Relaxed crystal structures

Ca3BiO6 (R-3), relaxed in r2SCAN:
{"group": "R-3", "cell": {"a": 9.63, "c": 11.329}, "sites": [["Ca", "18f", 0.0385, 0.2675, 0.2084], ["Bi", "3a", 0, 0, 0], ["Bi", "3b", 0, 0, 0.5], ["O", "18f", 0.0268, 0.1816, 0.8844], ["O", "18f", 0.0286, 0.2007, 0.4046]]}

CrMnB3 (Cmcm), relaxed in r2SCAN:
{"group": "Cmcm", "cell": {"a": 3.05, "b": 17.763, "c": 2.958}, "sites": [["Cr", "4c", 0, 0.0718, 0.25], ["Mn", "4c", 0, 0.7957, 0.25], ["B", "4c", 0, 0.3805, 0.25], ["B", "4c", 0, 0.4759, 0.25], ["B", "4c", 0, 0.6725, 0.25]]}

CrMnB3 (Cmcm), relaxed in PBEsol:
{"group": "Cmcm", "cell": {"a": 2.917, "b": 17.715, "c": 2.939}, "sites": [["Cr", "4c", 0, 0.0728, 0.25], ["Mn", "4c", 0, 0.797, 0.25], ["B", "4c", 0, 0.3789, 0.25], ["B", "4c", 0, 0.476, 0.25], ["B", "4c", 0, 0.6761, 0.25]]}

Fe2Co2Ge (R-3m), relaxed in r2SCAN:
{"group": "R-3m", "cell": {"a": 4.004, "c": 12.559}, "sites": [["Fe", "6c", 0, 0, 0.2039], ["Co", "6c", 0, 0, 0.4009], ["Ge", "3a", 0, 0, 0]]}

V5Cr4Ru (P4/mmm), relaxed in r2SCAN:
{"group": "P4/mmm", "cell": {"a": 2.946, "c": 14.745}, "sites": [["V", "1a", 0, 0, 0], ["V", "2g", 0, 0, 0.199], ["V", "2g", 0, 0, 0.3958], ["Cr", "2h", 0.5, 0.5, 0.0999], ["Cr", "2h", 0.5, 0.5, 0.2992], ["Ru", "1d", 0.5, 0.5, 0.5]]}

V5Cr4Ru (P4/mmm), no spin, relaxed in r2SCAN:
{"group": "P4/mmm", "cell": {"a": 2.909, "c": 14.625}, "sites": [["V", "1a", 0, 0, 0], ["V", "2g", 0, 0, 0.1983], ["V", "2g", 0, 0, 0.3936], ["Cr", "2h", 0.5, 0.5, 0.0988], ["Cr", "2h", 0.5, 0.5, 0.2976], ["Ru", "1d", 0.5, 0.5, 0.5]]}

V5Cr4Ru (R-3m), relaxed in r2SCAN:
{"group": "R-3m", "cell": {"a": 4.19, "c": 25.394}, "sites": [["Ru", "3a", 0, 0, 0], ["V", "6c", 0, 0, 0.101], ["Cr", "6c", 0, 0, 0.2002], ["V", "6c", 0, 0, 0.299], ["Cr", "6c", 0, 0, 0.4007], ["V", "3b", 0, 0, 0.5]]}
